Relaxed structures from a DFT study of a free-standing 0.61 nm thick (110) film of NiAl (Pm-3m); 3 atomic layers

They can include metastable forms, forms that only their symmetry keeps from distorting, and reference structures, such as a clean host or a free molecule. Many lattices were held, and may come from another functional.

A film (3 Al and 3 Ni atoms), relaxed in PBEsol:
6
Lattice="2.8616 0 0 0 4.0469 0 0 0 19" pbc="T T F"
Al 1.431 2.023 7.387
Ni 0 0 7.595
Al 1.431 0 9.5
Ni 0 2.023 9.5
Ni 0 0 11.405
Al 1.431 2.023 11.613

A film (3 Al and 3 Ni atoms), relaxed in r2SCAN:
6
Lattice="2.8616 0 0 0 4.0469 0 0 0 19" pbc="T T F"
Al 1.431 2.023 7.391
Ni 0 0 7.595
Al 1.431 0 9.5
Ni 0 2.023 9.5
Ni 0 0 11.405
Al 1.431 2.023 11.609
